Relaxed structures: amorphous SiO2/HfO2 with an oxide layer of 75% W and 25% Ga

Each slab has the added oxide between SiO2 below and HfO2 above. Learned potentials melted, quenched and relaxed it. DFT then relaxed only its middle, for up to 12 steps.

A slab (Ga2Hf24O117Si24W6), relaxed in r2SCAN:
173
Lattice="10.5 0 0 0 10.5 0 0 0 30" pbc="T T F"
O 4.976 3.59 5.191
O 7.311 4.863 5.243
O 5.118 6.359 5.251
O 6.064 8.851 5.303
O 5.819 0.955 5.392
O 8.28 0.032 5.524
O 8.697 2.614 5.497
O 0.345 1.408 5.57
O 3.318 1.573 5.669
Si 5.746 4.946 5.707
Si 4.845 2.131 5.943
O 3.46 8.271 5.906
Si 6.719 10.214 5.928
O 9.864 5.05 6
Si 5.002 7.804 5.981
Si 9.296 1.217 6.073
Si 8.514 4.124 6.055
Si 1.825 1.175 6.247
O 1.703 10.051 6.253
O 1.164 7.209 6.458
Si 2.095 8.552 6.733
Si 0.31 5.913 7.032
O 5.679 4.941 7.34
O 1.847 2.175 7.535
O 5.481 2.404 7.453
O 7.958 3.794 7.551
O 5.318 7.782 7.581
O 6.62 9.999 7.565
O 9.252 0.925 7.703
O 1.253 4.799 7.765
Si 6.4 3.652 8.024
O 9.771 6.56 8.058
O 2.117 8.838 8.332
Si 1.799 3.466 8.514
Si 5.643 9.071 8.514
O 8.858 8.914 8.732
O 4.357 10.012 8.832
Si 9.295 10.442 8.97
O 0.357 0.071 9.343
Si 9.362 7.467 9.296
O 3.078 3.954 9.418
Si 2.88 9.78 9.431
O 6.494 3.592 9.61
O 0.801 2.819 9.665
O 2.542 0.801 9.971
O 6.048 8.583 10.011
O 8.181 6.677 10.059
Si 1.016 1.296 10.192
O 0.099 7.652 10.323
O 8.604 0.388 10.38
O 2.721 8.861 10.71
Si 3.315 4.558 10.926
O 2.954 6.129 10.959
Si 6.331 3.812 11.193
O 4.843 4.386 11.397
Si 7.98 6.398 11.649
Si 5.849 8.567 11.646
O 0.3 1.182 11.661
Si 2.929 7.601 11.665
Si 9.448 0.259 11.805
O 7.402 4.881 11.792
O 6.442 2.359 11.9
Si 0.023 7.783 11.955
O 2.471 3.704 12.071
O 6.114 10.104 12.147
O 6.967 7.533 12.202
O 4.435 7.952 12.208
O 9.89 9.264 12.231
O 9.419 6.647 12.394
O 1.533 7.606 12.541
O 3.725 1.195 12.623
Si 6.744 0.997 12.693
O 8.362 0.814 12.858
W 3.045 2.521 13.436
O 5.308 5.79 14.222
O 6.315 1.185 14.278
O 4.4 3.141 14.403
O 1.923 1.771 14.639
O 1.642 5.43 14.606
O 7.1 8.772 14.884
O 2.771 9.608 15.041
O 9.712 7.66 15.22
Ga 7.229 10.489 15.389
O 7.599 5.808 15.543
O 9.046 0.162 15.63
Ga 5.544 2.227 15.79
W 8.12 7.543 15.8
W 5.621 5.579 15.873
W 2.517 0.375 16.139
O 3.982 1.365 16.274
W 1.963 5.59 16.275
O 8.861 2.726 16.4
O 3.783 5.416 16.389
O 6.012 3.861 16.565
O 6.516 0.907 16.814
O 5.81 7.173 16.757
O 0.745 0.882 16.855
O 1.354 7.184 16.906
W 9.4 1.246 17.045
O 1.177 4.161 17.015
O 8.145 8.006 17.536
O 2.658 10.051 17.781
O 8.561 0.09 18.286
O 10.337 2.179 18.763
O 2.394 2.315 18.849
O 7.718 2.445 18.83
O 2.411 5.693 18.811
O 5.17 5.707 18.828
O 7.654 5.669 18.774
Hf 6.473 7.368 18.811
O 5.21 2.315 18.852
O 10.4 5.753 18.908
O 0.293 9.267 18.912
O 5.643 9.316 18.855
Hf 6.561 0.721 18.966
Hf 1.137 7.39 18.97
Hf 1.308 0.588 19.091
Hf 1.247 4.011 19.141
Hf 6.494 4.035 19.18
O 2.819 7.804 20.062
O 7.998 7.769 20.195
Hf 3.844 2.281 20.322
Hf 3.834 5.804 20.296
Hf 9.019 5.857 20.32
Hf 4.186 9.304 20.334
Hf 9.231 9.4 20.281
O 2.815 0.353 20.399
Hf 9.041 2.315 20.389
O 7.931 0.495 20.59
O 2.733 4.044 20.609
O 7.934 4.08 20.683
O 5.283 7.492 20.736
O 0.04 0.59 20.78
O 5.294 0.591 20.757
O 10.478 3.947 20.764
O 5.232 4.043 20.793
O 10.486 7.524 20.78
O 4.121 2.295 22.441
O 9.372 2.291 22.44
O 4.123 5.788 22.435
O 9.371 5.793 22.435
O 4.121 9.305 22.433
O 9.37 9.303 22.431
O 1.397 2.293 22.639
O 6.647 2.29 22.629
O 1.394 5.79 22.633
O 6.645 5.786 22.636
O 1.394 9.295 22.629
O 6.643 9.29 22.633
Hf 0.278 0.543 22.924
Hf 5.528 0.541 22.921
Hf 0.28 4.04 22.927
Hf 5.528 4.037 22.926
Hf 0.281 7.543 22.919
Hf 5.534 7.539 22.923
Hf 2.865 2.292 24.026
Hf 8.111 2.288 24.022
Hf 2.866 5.79 24.018
Hf 8.116 5.787 24.021
Hf 2.865 9.295 24.017
Hf 8.116 9.292 24.018
O 4.154 0.543 24.395
O 6.961 0.541 24.447
O 9.403 0.54 24.396
O 4.156 4.042 24.399
O 9.404 4.042 24.395
O 1.719 7.543 24.441
O 4.158 7.544 24.388
O 6.969 7.538 24.447
O 9.408 7.544 24.388
O 1.712 0.54 24.45
O 1.716 4.044 24.453
O 6.964 4.036 24.451

A slab (Ga2Hf24O117Si24W6), relaxed in r2SCAN:
173
Lattice="10.5 0 0 0 10.5 0 0 0 31" pbc="T T F"
O 4.485 0.013 5.169
O 4.401 7.62 5.232
O 4.502 2.638 5.715
O 2.312 8.982 5.809
Si 3.951 9.093 5.768
O 3.802 5.15 5.911
Si 5.057 1.201 6.166
O 6.688 1.162 6.331
O 2.048 3.235 6.543
Si 4.222 6.594 6.512
Si 3.596 3.694 6.559
O 0.42 6.954 6.946
Si 1.615 8.083 7.018
O 8.996 0.065 7.218
O 10.227 4.294 7.169
O 4.698 9.013 7.232
O 5.656 6.439 7.255
O 8.428 6.353 7.444
O 2.917 7.122 7.427
Si 7.608 0.792 7.647
Si 0.862 3.185 7.644
O 4.47 0.941 7.683
Si 9.959 5.845 7.685
O 0.477 1.61 7.826
O 0.916 9.347 7.819
Si 10.395 0.1 8.08
O 4.059 3.789 8.107
Si 6.963 6.134 8.147
O 6.933 4.547 8.437
Si 5.059 10.08 8.379
O 8.03 2.126 8.518
O 6.671 10.283 8.546
O 1.39 3.783 9.07
O 10.349 5.882 9.281
O 6.813 7.074 9.449
Si 4.479 3.102 9.506
Si 7.497 3.373 9.485
O 5.965 2.515 9.609
O 10.175 0.235 9.681
O 4.268 9.835 9.753
O 9.198 3.674 9.966
Si 0.116 4.437 10.017
O 8.717 8.75 10.192
O 3.618 1.891 10.277
O 4.419 4.432 10.487
Si 7.631 7.689 10.657
Si 3.799 0.409 10.883
Si 9.509 9.96 10.88
O 7.069 4.043 11.066
O 2.405 10.446 11.533
Si 5.565 4.335 11.601
O 0.63 4.661 11.596
O 8.327 6.515 11.562
O 6.626 8.526 11.595
O 8.631 0.518 11.804
O 0.083 9.293 11.867
O 4.933 0.063 12.071
O 5.873 5.729 12.435
O 4.186 7.991 12.381
Si 5.409 9.033 12.463
Si 1.376 9.874 12.629
O 4.969 3.352 12.737
Si 7.461 5.807 12.713
O 2.467 6.029 13.019
Si 1.237 4.943 13.074
Si 8.425 0.796 13.367
Si 3.057 7.492 13.421
O 7.989 4.47 13.497
O 1.91 8.606 13.466
O 0.919 0.517 13.642
O 1.932 3.451 13.588
O 7.005 1.48 13.846
O 7.525 6.99 13.902
O 9.28 2.115 13.972
O 5.961 9.27 14.005
O 8.574 9.839 14.109
Ga 0.679 2.166 14.171
O 0.268 5.24 14.33
Ga 5.494 0.505 14.418
O 3.97 1.378 14.404
Hf 3.959 3.282 14.357
W 7.773 3.324 14.943
O 3.747 7.54 14.902
W 7.986 8.295 15.056
O 6.064 3.612 15.225
O 3.708 5.081 15.375
O 9.516 7.564 15.511
O 0.625 2.334 16.01
O 8.735 4.356 16.029
O 7.777 1.897 16.321
O 2.855 0.054 16.419
O 5.644 0.266 16.361
Hf 10.384 5.841 16.357
O 1.738 6.664 16.419
O 6.925 7.848 16.409
O 3.177 2.899 16.463
W 3.568 6.468 16.454
O 8.371 9.802 16.6
W 7.34 0.457 17.344
O 5.329 5.914 17.271
O 4.313 8.273 17.318
W 1.696 2.752 17.398
W 4.039 10.162 17.562
O 0.819 4.329 17.791
O 3.153 5.513 18.094
O 9.7 6.465 18.063
Hf 6.122 7.545 18.382
O 6.305 3.202 18.51
O 4.324 1.174 18.561
O 1.193 1.434 18.598
O 6.246 9.83 18.553
O 10.207 9.252 18.734
O 8.334 0.962 18.806
Hf 4.844 4.499 18.809
O 2.927 3.246 19.022
O 2.804 9.851 19.008
O 1.792 7.047 19.544
O 7.76 8.049 19.522
Hf 1.749 5.061 19.71
O 6.109 5.861 19.654
Hf 9.817 7.553 19.749
Hf 10.178 0.334 19.792
O 4.753 8.028 19.882
Hf 2.933 1.345 20.088
Hf 7.441 2.698 20.073
Hf 2.701 8.508 20.496
O 6.403 1.171 20.746
O 9.37 2.287 20.748
O 3.729 5.094 20.73
O 0.001 5.69 20.692
Hf 6.97 9.702 20.742
O 0.731 8.78 21.057
O 1.161 0.874 21.159
O 1.441 3.556 21.174
O 8.878 10.01 21.163
Hf 5.173 6.57 21.305
O 6.475 3.636 21.398
O 3.932 2.32 21.532
O 3.437 10.274 21.53
O 9.144 7.414 21.947
O 6.399 8.224 21.92
O 3.494 7.494 22.151
Hf 0.147 2.301 22.328
Hf 5.699 2.108 22.644
Hf 2.957 3.892 22.583
Hf 10.356 5.789 22.759
Hf 10.216 9.164 22.824
O 6.427 0.139 22.946
O 6.226 5.949 22.868
O 1.883 5.51 23.091
Hf 2.786 0.418 23.326
O 9.976 3.843 23.372
Hf 7.648 7.462 23.407
O 9.934 0.675 23.469
O 2.034 2.347 23.498
O 4.668 3.97 23.6
O 1.501 9.473 23.63
O 7.456 2.55 23.664
O 0.414 7.384 23.878
Hf 2.505 7.542 23.881
O 8.591 9.141 24.025
O 4.502 1.161 24.15
O 8.712 5.883 24.114
Hf 8.224 0.799 24.584
Hf 5.309 5.684 24.623
O 3.622 9.275 24.582
Hf 5.542 9.726 24.563
O 6.107 7.754 24.734
Hf 8.348 3.926 24.799
O 3.555 6.415 25.125
O 6.694 4.685 25.597
O 8.947 2.271 25.703
O 6.782 0.107 25.754

A slab (Ga2Hf24O117Si24W6), relaxed in r2SCAN:
173
Lattice="10.5 0 0 0 10.5 0 0 0 30" pbc="T T F"
O 0.985 2.749 5.133
O 1.237 5.369 5.26
O 4.037 5.784 5.331
O 2.121 0.061 5.507
O 10.129 0.573 5.508
O 2.299 7.861 5.485
O 9.185 4.072 5.716
Si 1.067 1.28 5.842
Si 0.334 4.105 5.83
O 6.572 4.59 5.819
Si 2.515 6.272 5.808
O 8.583 8.67 5.813
O 7.373 2.01 5.895
O 6.233 7.219 5.879
Si 5.492 5.781 6.145
Si 7.741 3.559 6.347
Si 1.964 9.177 6.382
Si 9.562 9.841 6.421
O 6.373 9.893 6.352
Si 7.108 8.425 6.511
Si 7.122 0.737 6.91
O 0.416 9.106 6.932
O 8.574 0.166 7.437
O 1.441 1.63 7.411
O 0.587 4.054 7.431
O 2.531 6.176 7.426
O 5.068 5.57 7.705
O 2.905 9.26 7.708
O 7.752 3.458 8.002
O 3.155 3.699 7.976
Si 1.657 3.068 8.148
O 7.347 8.009 8.071
O 6.284 1.317 8.167
Si 3.575 5.255 8.26
Si 6.932 2.528 9.062
O 9.704 8.168 9.235
Si 3.06 9.435 9.274
Si 8.109 8.306 9.45
O 3.467 0.442 9.745
O 1.254 2.891 9.711
O 3.457 5.529 9.834
O 4.187 8.449 9.911
O 1.64 9.032 9.909
O 5.852 3.308 9.97
O 7.887 9.825 9.96
O 7.98 1.921 10.129
O 10.28 0.725 10.18
Si 0.347 8.245 10.373
Si 8.706 0.569 10.591
O 7.623 7.28 10.61
O 0.71 6.712 10.709
Si 0.715 1.889 10.884
Si 3.486 0.761 11.359
Si 3.431 5.449 11.448
Si 4.285 8.397 11.543
Si 5.55 3.169 11.584
O 2.015 1.349 11.692
O 10.321 8.918 11.736
O 4.69 1.775 11.768
O 10.213 2.522 11.976
O 4.559 4.41 11.963
O 1.969 4.913 11.991
Si 0.567 5.769 11.984
O 3.641 6.972 12.016
O 5.8 8.471 12.043
O 9.642 5.048 12.113
Si 7.098 7.525 12.127
O 3.624 9.793 12.087
O 8.592 0.32 12.21
O 6.958 3.217 12.422
Si 9.281 9.467 12.833
O 6.76 6.167 12.905
Hf 8.86 3.461 13.024
O 8.175 8.31 13.048
O 0.702 6.624 13.425
O 9.984 9.77 14.224
O 0.425 3.963 14.415
O 2.144 8.646 14.602
O 2.441 2.276 14.723
Ga 7.017 6.009 14.652
O 8.392 4.766 14.791
W 1.111 5.539 14.864
O 9.227 2.2 14.951
O 5.758 2.216 15.126
O 2.769 5.387 15.271
Ga 9.639 0.489 15.459
O 5.707 4.948 15.523
O 6.869 7.575 15.653
Hf 9.501 3.816 16.219
W 2.21 9.172 16.203
O 3.339 0.21 16.283
O 0.921 0.348 16.264
W 2.337 1.806 16.332
W 5.733 3.393 16.339
O 0.09 5.654 16.344
O 8.088 10.282 16.325
O 0.842 2.824 16.941
O 7.541 3.161 16.867
O 3.494 8.137 16.895
W 7.16 8.841 16.928
O 3.928 2.843 16.95
O 0.76 8.295 17.112
O 8.256 8.142 18
O 5.742 9.338 18
O 5.758 3.991 18.422
O 9.442 3.968 18.415
O 5.624 6.717 18.636
O 2.437 1.457 18.655
O 9.937 6.56 18.673
O 2.337 6.702 18.747
O 5.927 1.55 18.767
O 9.342 1.481 18.783
Hf 7.645 2.763 18.945
O 2.373 3.925 18.938
W 0.734 7.77 18.915
Hf 4.173 8.017 18.888
Hf 0.623 2.815 19.096
Hf 4.142 2.88 19.123
O 2.251 9.139 19.096
O 10.384 9.155 19.756
Hf 6 0.161 20.229
O 7.624 4.262 20.245
Hf 5.942 5.582 20.179
O 7.613 9.603 20.193
Hf 2.546 0.225 20.255
Hf 9.228 0.178 20.31
Hf 2.429 5.389 20.327
Hf 9.291 5.463 20.253
O 4.34 9.554 20.275
O 0.502 4.269 20.523
O 4.266 4.327 20.523
O 0.722 1.369 20.666
O 4.111 1.561 20.72
O 7.643 1.617 20.745
O 4.09 6.845 20.709
O 0.796 6.878 20.747
O 7.694 6.683 20.761
O 2.41 0.391 22.385
O 5.919 0.395 22.383
O 9.42 0.394 22.378
O 2.408 5.643 22.387
O 5.917 5.648 22.383
O 9.415 5.648 22.389
O 2.413 2.916 22.585
O 5.915 2.919 22.575
O 9.414 2.922 22.576
O 2.423 8.168 22.582
O 5.922 8.171 22.573
O 9.425 8.169 22.581
Hf 0.661 1.801 22.868
Hf 4.165 1.804 22.87
Hf 7.667 1.804 22.864
Hf 0.671 7.052 22.875
Hf 4.171 7.055 22.868
Hf 7.671 7.055 22.869
Hf 2.413 4.387 23.97
Hf 5.917 4.389 23.964
Hf 9.414 4.388 23.97
Hf 2.423 9.637 23.97
Hf 5.924 9.637 23.965
Hf 9.425 9.64 23.966
O 0.666 0.426 24.34
O 4.168 0.428 24.338
O 7.676 0.428 24.334
O 0.665 5.676 24.347
O 4.164 5.679 24.336
O 7.662 5.68 24.342
O 0.66 3.235 24.397
O 4.168 3.239 24.395
O 7.663 3.238 24.393
O 0.676 8.484 24.402
O 4.178 8.487 24.397
O 7.671 8.488 24.395

A slab (Ga2Hf24O117Si24W6), relaxed in r2SCAN:
173
Lattice="10.5 0 0 0 10.5 0 0 0 30" pbc="T T F"
O 5.09 1.649 5.176
O 2.459 2.173 5.192
O 3.092 10.142 5.159
O 7.808 2.2 5.441
O 2.63 7.328 5.466
Si 3.602 1.123 5.662
O 6.095 4.151 5.703
O 10.441 2.784 5.756
O 2.141 4.635 5.849
O 9.418 0.23 5.92
Si 6.279 2.517 5.893
O 0.182 6.115 5.912
Si 3.26 8.761 6.009
Si 1.507 3.139 6.088
Si 9.194 1.832 6.218
Si 1.749 6.162 6.242
O 4.846 8.746 6.233
O 8.343 5.433 6.349
O 9.32 8.074 6.476
O 6.265 6.781 6.648
Si 6.777 5.261 6.693
Si 9.443 6.507 6.848
O 7.219 9.412 6.771
Si 8.832 9.543 6.872
Si 6.088 8.315 7.139
O 3.617 1.126 7.292
O 6.202 2.205 7.492
O 2.619 8.9 7.487
O 1.699 2.822 7.683
O 8.988 1.961 7.843
O 1.749 6.509 7.849
O 6.53 4.688 8.193
Si 3.077 2.262 8.319
O 4.138 3.494 8.42
O 9.324 9.931 8.371
O 9.465 6.393 8.479
Si 5.746 3.326 8.57
Si 2.61 7.685 8.561
O 5.972 8.357 8.771
O 3.969 6.852 8.875
Si 9.426 0.906 9.026
O 1.625 8.097 9.744
O 0.363 1.043 9.83
O 2.988 1.691 9.807
Si 4.951 7.725 9.881
O 6.206 2.862 10.036
Si 9.134 6.594 10.051
O 8.321 1.118 10.185
O 7.823 5.757 10.514
O 3.91 8.786 10.613
O 9.013 8.078 10.768
O 10.36 5.843 10.856
O 5.629 6.911 11.082
Si 2.347 8.576 11.091
Si 3.484 1.812 11.349
O 9.312 3.395 11.3
Si 0.821 0.766 11.401
O 4.866 0.863 11.412
Si 8.679 1.902 11.549
Si 5.79 2.238 11.465
O 1.619 3.92 11.466
O 1.427 9.788 11.582
Si 6.852 6.101 11.79
O 4.396 3.096 11.872
O 2.086 1.552 12.111
W 0.161 4.501 12.069
O 9.943 1.085 12.219
O 2.225 7.413 12.178
O 7.212 2.061 12.281
Si 8.81 8.247 12.416
O 6.367 4.832 12.64
O 7.741 7.061 12.778
O 10.261 8.048 13.091
O 8.216 9.616 13.067
O 0.702 5.684 13.417
Si 1.14 7.265 13.373
O 10.075 3.467 13.691
Ga 6.115 4.005 14.226
O 5.58 2.313 14.595
O 1.998 7.716 14.644
O 5.946 9.814 14.622
O 8.723 1.345 14.676
W 7.667 10.107 14.888
O 0.83 0.631 15.124
O 7.952 4.315 15.075
W 9.243 2.966 15.217
O 2.81 2.8 15.721
O 5.563 4.901 15.768
O 8.434 8.809 15.77
Hf 5.185 0.972 16.027
O 0.002 7.253 15.95
O 2.647 5.457 16.054
W 1.696 1.494 16.328
O 0.169 3.03 16.256
O 7.155 0.624 16.366
W 1.829 6.98 16.411
O 3.152 0.322 16.585
Hf 3.974 4.058 16.932
O 3.035 8.145 16.984
O 8.188 3.001 17.15
Hf 7.164 4.791 17.083
O 4.955 2.367 17.351
O 8.166 6.426 17.65
Hf 9.678 8.006 17.58
O 5.249 9.836 17.674
O 1.029 1.338 17.994
O 1.006 6.742 18.099
O 8.217 9.4 18.227
O 5.534 4.746 18.306
O 2.675 4.201 18.398
Hf 3.389 9.623 18.399
O 0.611 9.196 18.485
O 6.049 7.749 18.996
O 6.449 0.948 19.142
Hf 7.994 2.313 19.104
W 6.669 9.502 19.055
O 7.847 4.38 19.325
O 3.079 0.821 19.5
Ga 8.142 6.239 19.571
O 3.043 7.977 19.599
O 9.508 7.377 19.692
O 9.527 1.502 19.786
Hf 0.956 0.945 20.025
Hf 0.983 7.84 20.091
O 4.773 9.665 20.183
Hf 2.545 4.375 20.28
Hf 5.811 4.423 20.322
Hf 4.879 1.23 20.496
O 4.219 3.101 20.478
O 4.185 5.691 20.557
Hf 4.778 7.578 20.569
O 6.729 2.628 20.829
O 1.566 2.675 20.831
O 7.195 9.497 20.78
O 1.56 6.051 20.859
O 6.778 6.215 20.852
O 1.403 9.671 20.905
O 0.315 0.893 22.49
O 5.565 0.888 22.501
O 0.31 4.388 22.49
O 5.56 4.383 22.503
O 0.312 7.89 22.491
O 5.562 7.879 22.503
O 2.844 0.887 22.685
O 8.093 0.886 22.695
O 2.84 4.392 22.688
O 8.087 4.383 22.703
O 2.842 7.89 22.687
O 8.09 7.885 22.698
Hf 1.727 2.639 22.969
Hf 6.976 2.633 22.99
Hf 1.726 6.14 22.971
Hf 6.976 6.134 22.989
Hf 1.727 9.64 22.971
Hf 6.979 9.635 22.985
Hf 4.31 0.886 24.082
Hf 9.568 0.887 24.08
Hf 4.309 4.387 24.084
Hf 9.568 4.384 24.082
Hf 4.309 7.886 24.084
Hf 9.566 7.886 24.081
O 0.363 2.639 24.447
O 0.362 6.137 24.448
O 0.361 9.642 24.446
O 3.163 2.639 24.498
O 5.606 2.633 24.462
O 8.421 2.633 24.515
O 3.163 6.14 24.503
O 5.607 6.132 24.462
O 8.422 6.137 24.512
O 3.163 9.638 24.506
O 5.605 9.636 24.453
O 8.42 9.637 24.512

A slab (Ga2Hf24O117Si24W6), relaxed in r2SCAN:
173
Lattice="10.5 0 0 0 10.5 0 0 0 30" pbc="T T F"
O 4.387 8.602 5.103
O 2.157 7.042 5.243
O 7.006 9.18 5.268
O 1.742 9.541 5.321
O 4.971 0.527 5.513
O 9.665 8.575 5.53
Si 2.89 8.423 5.678
Si 5.517 9.542 5.82
O 10.315 5.756 5.923
O 5.868 2.868 5.958
O 2.182 4.626 5.983
O 7.888 6.806 6.027
O 10.125 0.453 6.051
O 8.047 4.34 6.127
Si 8.16 8.385 6.102
Si 0.329 9.527 6.141
Si 1.388 6 6.22
O 3.144 2.26 6.266
Si 4.702 1.822 6.424
O 0.4 2.81 6.441
Si 8.85 5.644 6.591
Si 1.938 3.24 6.745
Si 7.188 3.207 6.849
Si 9.874 1.693 7.022
O 8.286 2.009 7.005
O 3.113 8.473 7.295
O 5.635 9.435 7.433
O 8.072 8.752 7.696
O 0.643 9.047 7.678
O 1.496 6.551 7.752
O 4.987 1.571 8.017
O 8.966 5.626 8.215
Si 1.843 8.073 8.22
O 1.97 3.516 8.33
O 6.578 3.609 8.319
O 10.328 1.296 8.507
Si 6.776 9.222 8.56
Si 5.523 2.67 9.108
O 6.226 7.868 9.315
Si 2.593 2.954 9.693
O 4.163 3.229 9.745
O 7.097 10.286 9.71
Si 8.85 5.603 9.815
O 1.96 8.14 9.816
O 2.044 1.41 9.88
Si 0.42 1.121 10
O 7.257 5.458 10.065
O 6.373 2.149 10.349
O 9.797 4.442 10.367
O 4.655 5.754 10.646
O 10.35 10.231 10.601
O 1.939 3.897 10.821
W 6.026 6.735 10.762
O 9.292 6.867 10.776
Si 6.657 0.718 10.981
O 10.44 2.204 11.114
Si 0.39 3.749 11.328
Si 2.083 8.14 11.455
O 5.333 0.201 11.705
O 5.318 8.115 11.816
O 3.103 9.359 11.772
O 7.835 0.915 12.041
O 2.426 6.703 12.031
Si 10.105 9.672 12.122
O 7.166 6.591 12.292
Si 8.693 7.11 12.29
O 0.779 8.603 12.313
Si 4.585 9.439 12.38
O 8.797 8.726 12.458
O 0.615 4.316 12.808
O 10.064 0.457 13.135
Ga 2.185 5.255 13.051
Si 8.735 1.416 13.276
O 8.768 3.08 13.291
O 9.267 6.133 13.511
O 3.987 4.95 13.551
O 4.586 9.552 13.973
O 6.745 4.669 14.28
W 8.504 4.617 14.394
O 8.115 1.038 14.711
W 4.972 5.782 14.836
O 6.093 7.29 14.767
O 1.729 5.303 14.901
O 3.619 7.036 15.322
O 9.132 3.828 15.829
Hf 4.608 8.864 15.801
O 8.33 9.113 15.767
O 0.935 7.998 15.855
Si 8.634 0.161 15.969
O 8.202 5.989 16.012
Ga 7.434 7.621 16.17
O 10.223 0.437 16.345
O 5.013 4.889 16.282
W 1.641 6.388 16.298
O 5.549 0.204 16.478
O 2.993 9.519 16.62
O 0.23 5.66 17.112
O 5.895 7.827 17.206
Hf 1.122 9.588 17.174
O 7.995 0.849 17.315
O 2.835 6.138 17.617
Hf 8.852 5.194 17.816
W 5.989 0.668 18.138
O 1.597 0.896 18.154
O 8.281 7.337 18.312
Hf 9.721 1.356 18.444
O 8.912 3.289 18.428
O 6.344 2.354 18.578
O 1.271 8.057 18.59
O 9.985 9.807 18.67
O 4.287 0.588 18.873
O 6.773 9.695 18.927
O 3.64 3.112 19.032
O 4.362 8.42 19.116
O 7.28 5.183 19.229
Hf 6.165 7.314 19.184
O 0.732 2.689 19.421
Hf 9.847 7.899 19.407
W 2.461 1.824 19.504
Hf 2.872 7.124 19.515
O 10.107 5.794 19.624
O 4.732 5.987 19.786
O 8.477 1.217 20.036
Hf 7.562 3.361 20.096
O 2.279 5.504 20.56
Hf 0.542 4.345 20.698
Hf 4.078 4.326 20.681
Hf 4.261 9.736 20.7
O 2.644 0.578 20.759
Hf 7.541 10.106 20.855
O 6.077 8.336 21.027
O 5.831 0.475 21.084
O 5.798 3.365 21.105
O 2.699 8.323 21.114
O 9.061 8.519 21.053
O 2.373 3.075 21.152
O 9.301 3.455 21.179
O 0.617 4.383 22.812
O 4.117 4.383 22.813
O 7.619 4.38 22.812
O 0.625 9.634 22.808
O 4.124 9.629 22.808
O 7.618 9.632 22.811
O 0.618 1.857 23.006
O 4.12 1.855 22.999
O 7.615 1.855 23.003
O 0.614 7.106 23.006
O 4.118 7.104 23.009
O 7.622 7.102 23
Hf 2.369 2.972 23.292
Hf 5.867 2.974 23.294
Hf 9.366 2.972 23.294
Hf 2.367 8.22 23.291
Hf 5.871 8.22 23.293
Hf 9.367 8.222 23.291
Hf 0.619 0.385 24.392
Hf 4.12 0.385 24.39
Hf 7.617 0.387 24.394
Hf 0.613 5.635 24.397
Hf 4.115 5.634 24.399
Hf 7.618 5.636 24.396
O 2.372 1.53 24.815
O 5.865 1.535 24.822
O 9.366 1.535 24.821
O 2.365 4.339 24.768
O 5.865 4.342 24.769
O 9.365 4.342 24.767
O 2.361 6.781 24.821
O 5.87 6.783 24.82
O 9.364 6.787 24.827
O 2.372 9.589 24.763
O 5.871 9.592 24.765
O 9.372 9.595 24.759
